Relaxed crystal structures

Ca2HoTaO6 (P21/c), relaxed in r2SCAN:
{"group": "P2_1/c", "cell": {"a": 5.575, "b": 5.799, "c": 9.77, "beta": 124.72}, "sites": [["Ca", "4e", 0.2617, 0.0538, 0.747], ["Ho", "2a", 0, 0, 0], ["Ta", "2d", 0.5, 0, 0.5], ["O", "4e", 0.1542, 0.0467, 0.2658], ["O", "4e", 0.265, 0.6848, 0.0544], ["O", "4e", 0.3848, 0.2144, 0.0645]]}

Ca4Ti3GeO12 (P21/c), relaxed in r2SCAN:
{"group": "P2_1/c", "cell": {"a": 10.679, "b": 5.406, "c": 9.27, "beta": 125.13}, "sites": [["Ca", "4e", 0.1196, 0.5395, 0.2494], ["Ca", "4e", 0.6222, 0.5375, 0.2503], ["Ge", "2a", 0, 0, 0], ["Ti", "2b", 0.5, 0, 0], ["Ti", "4e", 0.2468, 0.4997, -0.0012], ["O", "4e", 0.1576, 0.9852, 0.2454], ["O", "4e", 0.878, 0.7923, 0.038], ["O", "4e", 0.0842, 0.7177, 0.9625], ["O", "4e", 0.663, 0.9827, 0.2505], ["O", "4e", 0.3741, 0.7869, 0.0382], ["O", "4e", 0.5875, 0.7107, 0.9614]]}

Ca6Ti5GeO18 (P21/c), relaxed in r2SCAN:
{"group": "P2_1/c", "cell": {"a": 16.041, "b": 5.421, "c": 9.287, "beta": 125.12}, "sites": [["Ca", "4e", 0.0795, 0.5402, 0.2494], ["Ca", "4e", 0.4126, 0.5403, 0.2483], ["Ca", "4e", 0.7496, 0.5387, 0.252], ["Ge", "2a", 0, 0, 0], ["Ti", "4e", 0.1641, 0.5003, 0.9987], ["Ti", "4e", 0.3328, 0.0005, 0.9993], ["Ti", "2d", 0.5, 0.5, 0], ["O", "4e", 0.1045, 0.9848, 0.2452], ["O", "4e", 0.9186, 0.7929, 0.0378], ["O", "4e", 0.056, 0.7175, 0.9626], ["O", "4e", 0.4421, 0.9818, 0.2493], ["O", "4e", 0.2488, 0.7869, 0.0379], ["O", "4e", 0.3893, 0.71, 0.9588], ["O", "4e", 0.7762, 0.9821, 0.2514], ["O", "4e", 0.5838, 0.7895, 0.0408], ["O", "4e", 0.7256, 0.7108, 0.9623]]}

Ca6Ti5GeO18 (P21), relaxed in r2SCAN:
{"group": "P2_1", "cell": {"a": 16.042, "b": 5.421, "c": 9.287, "beta": 125.13}, "sites": [["Ca", "2a", 0.0815, 0.54, 0.0004], ["Ca", "2a", 0.4139, 0.5408, -0.0011], ["Ca", "2a", 0.7463, 0.5397, 0.0003], ["Ca", "2a", 0.9193, 0.4606, 0.5001], ["Ca", "2a", 0.5849, 0.4617, 0.4973], ["Ca", "2a", 0.2542, 0.4592, 0.5029], ["Ge", "2a", 0.3334, 0.0003, 0.7502], ["Ti", "2a", 0.0007, 0.0005, 0.751], ["Ti", "2a", 0.6662, 0.0006, 0.7492], ["Ti", "2a", 0.1681, 0.4996, 0.7489], ["Ti", "2a", 0.4998, 0.5021, 0.7536], ["Ti", "2a", 0.8322, 0.4998, 0.7472], ["O", "2a", 0.1093, 0.9819, 0.0012], ["O", "2a", 0.4394, 0.9839, 0.9945], ["O", "2a", 0.7739, 0.9832, 0.0003], ["O", "2a", 0.8913, 0.018, 0.5005], ["O", "2a", 0.5587, 0.0173, 0.4978], ["O", "2a", 0.2275, 0.0167, 0.5058], ["O", "2a", 0.9162, 0.7892, 0.7884], ["O", "2a", 0.5821, 0.7897, 0.7888], ["O", "2a", 0.2527, 0.7915, 0.7891], ["O", "2a", 0.0838, 0.2121, 0.7101], ["O", "2a", 0.7504, 0.2086, 0.7106], ["O", "2a", 0.4148, 0.2096, 0.7131], ["O", "2a", 0.0582, 0.7112, 0.7106], ["O", "2a", 0.7228, 0.7091, 0.7105], ["O", "2a", 0.3895, 0.7179, 0.7127], ["O", "2a", 0.9435, 0.291, 0.7892], ["O", "2a", 0.6081, 0.2897, 0.7879], ["O", "2a", 0.2778, 0.282, 0.7892]]}
